Relaxed structures: Fm-3m TiC(100) on Ia-3 In2O3(100)

10 cells of TiC(100) on 1 of In2O3(100), with [021] along [001]; the film is strained by +4.9% and +4.9% in the plane and −2.1% along its normal. The learned potential PET-MAD placed the film on the substrate, for up to three pairs of terminations. DFT then relaxed up to 6 Å on each side of the interface, with the rest of the substrate held and the rest of the film rigid, and the same atoms of each slab alone.

The strained slab of Fm-3m TiC(100) alone (60 C and 60 Ti atoms), relaxed in r2SCAN+rVV10:
120
Lattice="10.1503 0 0 0 10.1503 0 0 0 24" pbc="T T F"
C 4.637 0.646 6.705
C 1.592 1.661 6.705
C 8.697 2.676 6.705
C 5.652 3.691 6.705
C 2.607 4.706 6.705
C 9.712 5.721 6.705
C 6.667 6.736 6.705
C 3.622 7.751 6.705
C 0.577 8.766 6.705
C 7.682 9.781 6.705
Ti 9.714 0.648 6.795
Ti 6.669 1.663 6.795
Ti 3.624 2.678 6.795
Ti 0.58 3.693 6.795
Ti 7.684 4.708 6.795
Ti 4.639 5.724 6.795
Ti 1.593 6.739 6.795
Ti 8.699 7.753 6.795
Ti 5.654 8.768 6.795
Ti 2.609 9.783 6.795
Ti 4.638 0.648 8.832
C 9.714 0.647 8.814
Ti 1.593 1.663 8.832
C 6.668 1.662 8.814
C 3.623 2.677 8.814
Ti 8.698 2.678 8.832
C 0.579 3.692 8.814
Ti 5.653 3.693 8.832
Ti 2.608 4.708 8.832
C 7.684 4.707 8.814
C 4.638 5.723 8.814
Ti 9.714 5.723 8.832
C 1.593 6.738 8.814
Ti 6.668 6.738 8.832
Ti 3.623 7.753 8.832
C 8.698 7.753 8.814
Ti 0.578 8.768 8.832
C 5.653 8.768 8.814
C 2.608 9.783 8.814
Ti 7.683 9.783 8.832
C 4.638 0.646 10.93
Ti 9.714 0.648 10.944
C 1.593 1.661 10.93
Ti 6.669 1.663 10.944
Ti 3.624 2.678 10.944
C 8.698 2.677 10.93
Ti 0.579 3.693 10.944
C 5.653 3.691 10.93
C 2.608 4.707 10.93
Ti 7.684 4.708 10.944
Ti 4.639 5.723 10.944
C 9.714 5.721 10.93
Ti 1.594 6.738 10.944
C 6.668 6.737 10.93
C 3.623 7.751 10.93
Ti 8.699 7.753 10.944
C 0.578 8.767 10.93
Ti 5.654 8.768 10.944
Ti 2.609 9.783 10.944
C 7.683 9.781 10.93
Ti 4.637 0.646 13.06
C 9.717 0.648 13.067
Ti 1.592 1.661 13.06
C 6.672 1.663 13.067
C 3.627 2.678 13.067
Ti 8.697 2.676 13.06
C 0.581 3.693 13.067
Ti 5.652 3.691 13.06
Ti 2.607 4.706 13.06
C 7.687 4.708 13.067
C 4.642 5.723 13.067
Ti 9.712 5.721 13.06
C 1.597 6.738 13.067
Ti 6.667 6.736 13.06
Ti 3.622 7.751 13.06
C 8.702 7.753 13.067
Ti 0.577 8.766 13.06
C 5.657 8.768 13.067
C 2.612 9.783 13.067
Ti 7.682 9.781 13.06
C 4.638 0.648 15.182
Ti 9.715 0.645 15.172
C 1.593 1.663 15.182
Ti 6.67 1.66 15.172
Ti 3.624 2.675 15.172
C 8.698 2.678 15.182
Ti 0.579 3.69 15.172
C 5.653 3.693 15.182
C 2.608 4.708 15.182
Ti 7.684 4.705 15.172
Ti 4.639 5.72 15.172
C 9.713 5.723 15.182
Ti 1.594 6.735 15.172
C 6.668 6.738 15.182
C 3.623 7.753 15.182
Ti 8.7 7.75 15.172
C 0.578 8.768 15.182
Ti 5.655 8.765 15.172
Ti 2.609 9.78 15.172
C 7.683 9.783 15.182
Ti 4.639 0.646 17.211
Ti 1.594 1.661 17.211
Ti 8.699 2.676 17.211
Ti 5.654 3.691 17.211
Ti 2.609 4.706 17.211
Ti 9.714 5.721 17.211
Ti 6.669 6.736 17.211
Ti 3.624 7.751 17.211
Ti 0.579 8.766 17.211
Ti 7.684 9.781 17.211
C 9.715 0.647 17.298
C 6.67 1.662 17.298
C 3.625 2.677 17.298
C 0.58 3.692 17.298
C 7.685 4.707 17.298
C 4.64 5.722 17.298
C 1.595 6.737 17.298
C 8.7 7.752 17.298
C 5.655 8.767 17.298
C 2.61 9.782 17.298

The interface (60 C, 64 In, 96 O and 60 Ti atoms), relaxed in r2SCAN+rVV10:
280
Lattice="10.1503 0 0 0 10.1503 0 0 0 48" pbc="T T F"
O 6.409 3.886 6.922
O 8.836 6.259 6.921
In 5.575 2.577 8.13
In 9.663 7.572 8.131
In 7.619 5.078 8.154
In 2.544 0 8.683
O 3.721 1.761 8.825
O 1.368 8.387 8.822
O 6.556 1.081 9.189
O 8.963 3.626 9.165
O 6.267 6.527 9.162
O 8.681 9.07 9.185
O 1.162 1.143 9.669
O 3.92 9.009 9.675
O 6.185 3.774 9.772
O 9.039 6.376 9.769
In 7.704 2.471 10.434
In 7.526 7.684 10.432
In 5.189 0.315 10.536
In 10.041 9.839 10.536
In 2.545 2.448 10.586
In 9.93 4.764 10.617
In 5.3 5.39 10.614
In 2.536 7.704 10.587
O 3.901 3.886 11.45
O 9.044 1.218 11.536
O 1.177 6.267 11.451
O 6.186 8.935 11.536
O 3.561 1.08 11.841
O 1.169 3.529 11.789
O 3.909 6.622 11.79
O 1.516 9.072 11.841
O 6.309 1.545 11.993
O 8.54 3.906 11.969
O 6.691 6.246 11.967
O 8.921 8.608 11.993
In 2.538 5.075 12.698
In 7.613 0.001 12.752
In 4.769 2.532 13.055
In 9.796 2.534 13.072
In 0.306 7.62 13.056
In 5.43 7.617 13.071
In 2.538 0 13.415
In 7.613 5.076 13.445
O 1.201 1.568 14.174
O 6.276 3.507 14.174
O 8.949 6.643 14.174
O 3.874 8.582 14.174
O 8.582 1.111 14.264
O 3.507 3.964 14.264
O 1.568 6.186 14.264
O 6.643 9.04 14.264
O 3.964 1.201 14.631
O 9.04 3.874 14.631
O 6.186 6.276 14.631
O 1.111 8.949 14.631
In 0 0.34 15.6
In 2.538 2.538 15.6
In 7.613 2.538 15.6
In 5.075 4.735 15.6
In 0 5.415 15.6
In 2.538 7.613 15.6
In 7.613 7.613 15.6
In 5.075 9.81 15.6
O 6.186 1.201 16.57
O 1.111 3.874 16.57
O 3.964 6.276 16.57
O 9.04 8.949 16.57
O 1.568 1.111 16.937
O 6.643 3.964 16.937
O 8.582 6.186 16.937
O 3.507 9.04 16.937
O 8.949 1.568 17.027
O 3.874 3.507 17.027
O 1.201 6.643 17.027
O 6.276 8.582 17.027
In 7.613 0 17.798
In 2.538 5.075 17.798
In 0.34 2.538 18.138
In 5.415 2.538 18.138
In 4.735 7.613 18.138
In 9.81 7.613 18.138
In 2.538 0 18.478
In 7.613 5.075 18.478
O 3.874 1.568 19.249
O 8.949 3.507 19.249
O 6.276 6.643 19.249
O 1.201 8.582 19.249
O 6.643 1.111 19.339
O 1.568 3.964 19.339
O 3.507 6.186 19.339
O 8.582 9.04 19.339
O 1.111 1.201 19.706
O 6.186 3.874 19.706
O 9.04 6.276 19.706
O 3.964 8.949 19.706
In 5.075 0.34 20.675
In 2.538 2.538 20.675
In 7.613 2.538 20.675
In 0 4.735 20.675
In 5.075 5.415 20.675
In 2.538 7.613 20.675
In 7.613 7.613 20.675
In 0 9.81 20.675
O 9.04 1.201 21.645
O 3.964 3.874 21.645
O 1.111 6.276 21.645
O 6.186 8.949 21.645
O 3.507 1.111 22.012
O 8.582 3.964 22.012
O 6.643 6.186 22.012
O 1.568 9.04 22.012
O 6.276 1.568 22.102
O 1.201 3.507 22.102
O 3.874 6.643 22.102
O 8.949 8.582 22.102
In 7.614 0.002 22.847
In 2.541 5.074 22.831
In 4.717 2.516 23.207
In 9.842 2.518 23.217
In 0.36 7.624 23.206
In 5.383 7.627 23.229
In 2.523 0.015 23.547
In 7.616 5.085 23.569
O 1.22 1.577 24.345
O 3.448 3.902 24.337
O 1.609 6.211 24.325
O 3.833 8.609 24.295
O 8.632 1.09 24.387
O 8.967 6.653 24.445
O 6.595 9.076 24.37
O 6.265 3.504 24.455
O 3.987 1.195 24.749
O 1.054 8.978 24.744
O 8.986 3.877 24.825
O 6.28 6.271 24.817
In 4.928 4.767 25.591
In 0.138 5.352 25.604
In 7.595 2.373 25.699
In 7.678 7.818 25.678
In 0.019 0.326 25.824
In 2.444 7.772 25.833
In 5.038 9.827 25.778
In 2.62 2.41 25.855
O 3.999 6.382 26.475
O 6.25 1.136 26.675
O 1.076 3.778 26.741
O 8.871 9.148 26.746
O 1.045 6.606 26.967
O 1.529 1.053 27.109
O 3.906 3.623 27.068
O 3.598 9.071 27.098
O 6.374 8.454 27.207
O 8.829 1.752 27.323
In 2.521 5.155 27.566
In 7.484 0.072 28.012
In 4.721 7.647 28.142
In 0.434 2.395 28.245
O 3.058 6.601 28.893
O 1.323 4.693 29.413
C 6.707 0.374 30.297
C 0.514 2.308 30.449
C 5.622 7.474 30.393
C 3.625 1.429 30.529
C 7.657 3.472 30.506
C 4.637 4.404 30.523
C 8.67 6.461 30.492
C 9.685 9.467 30.492
Ti 1.61 0.353 30.6
Ti 8.672 1.382 30.598
Ti 5.626 2.462 30.567
Ti 2.671 3.366 30.618
Ti 9.598 4.461 30.607
C 1.527 5.367 30.569
Ti 6.68 5.43 30.6
Ti 3.723 6.448 30.59
Ti 0.508 7.596 30.58
Ti 7.688 8.469 30.583
C 2.596 8.666 30.575
Ti 4.554 9.59 30.602
C 1.558 0.404 32.622
Ti 6.646 0.375 32.647
C 8.671 1.384 32.595
Ti 0.564 2.388 32.634
C 5.656 2.399 32.598
C 2.601 3.4 32.623
Ti 7.655 3.417 32.649
C 9.669 4.434 32.613
Ti 1.576 5.439 32.585
C 6.646 5.469 32.614
Ti 8.672 6.477 32.649
C 0.555 7.505 32.588
Ti 2.594 8.489 32.631
C 7.647 8.505 32.592
C 4.644 9.53 32.601
Ti 3.618 1.413 32.662
Ti 4.639 4.456 32.666
C 3.618 6.468 32.666
Ti 5.636 7.49 32.652
Ti 9.689 9.518 32.653
Ti 1.582 0.373 34.743
C 6.658 0.377 34.714
C 3.612 1.388 34.743
C 0.55 2.416 34.72
Ti 2.585 3.443 34.745
C 7.659 3.422 34.739
C 4.619 4.431 34.74
Ti 9.713 4.443 34.737
C 1.567 5.445 34.74
Ti 3.591 6.474 34.75
C 8.681 6.471 34.728
Ti 0.558 7.481 34.745
C 5.637 7.492 34.73
C 2.589 8.503 34.739
C 9.69 9.511 34.733
Ti 8.679 1.401 34.754
Ti 5.638 2.416 34.751
Ti 6.658 5.457 34.756
Ti 7.665 8.505 34.754
Ti 4.614 9.518 34.754
C 1.577 0.382 36.869
Ti 6.648 0.38 36.862
Ti 3.603 1.395 36.862
C 8.682 1.397 36.869
Ti 0.557 2.41 36.862
C 5.637 2.412 36.869
C 2.592 3.427 36.869
Ti 7.663 3.425 36.862
Ti 4.618 4.44 36.862
C 9.697 4.442 36.869
Ti 1.573 5.455 36.862
C 6.652 5.457 36.869
C 3.607 6.472 36.869
Ti 8.678 6.47 36.862
C 0.562 7.487 36.869
Ti 5.633 7.485 36.862
Ti 2.588 8.5 36.862
C 7.667 8.502 36.869
C 4.622 9.517 36.869
Ti 9.693 9.515 36.862
Ti 1.575 0.379 38.974
C 6.648 0.382 38.984
C 3.603 1.397 38.984
Ti 8.68 1.394 38.974
C 0.558 2.412 38.984
Ti 5.635 2.409 38.974
Ti 2.59 3.424 38.974
C 7.664 3.427 38.984
C 4.618 4.442 38.984
Ti 9.695 4.439 38.974
C 1.573 5.457 38.984
Ti 6.65 5.454 38.974
Ti 3.605 6.469 38.974
C 8.678 6.472 38.984
Ti 0.56 7.484 38.974
C 5.633 7.487 38.984
C 2.588 8.502 38.984
Ti 7.665 8.499 38.974
Ti 4.62 9.514 38.974
C 9.694 9.517 38.984
Ti 6.649 0.38 41.014
Ti 3.604 1.395 41.014
Ti 0.559 2.41 41.014
Ti 7.665 3.425 41.014
Ti 4.62 4.44 41.014
Ti 1.574 5.455 41.014
Ti 8.68 6.47 41.014
Ti 5.635 7.486 41.014
Ti 2.589 8.501 41.014
Ti 9.695 9.515 41.014
C 1.576 0.381 41.1
C 8.681 1.396 41.1
C 5.636 2.411 41.1
C 2.591 3.426 41.1
C 9.696 4.441 41.1
C 6.651 5.456 41.1
C 3.606 6.471 41.1
C 0.561 7.486 41.1
C 7.666 8.501 41.1
C 4.621 9.516 41.1
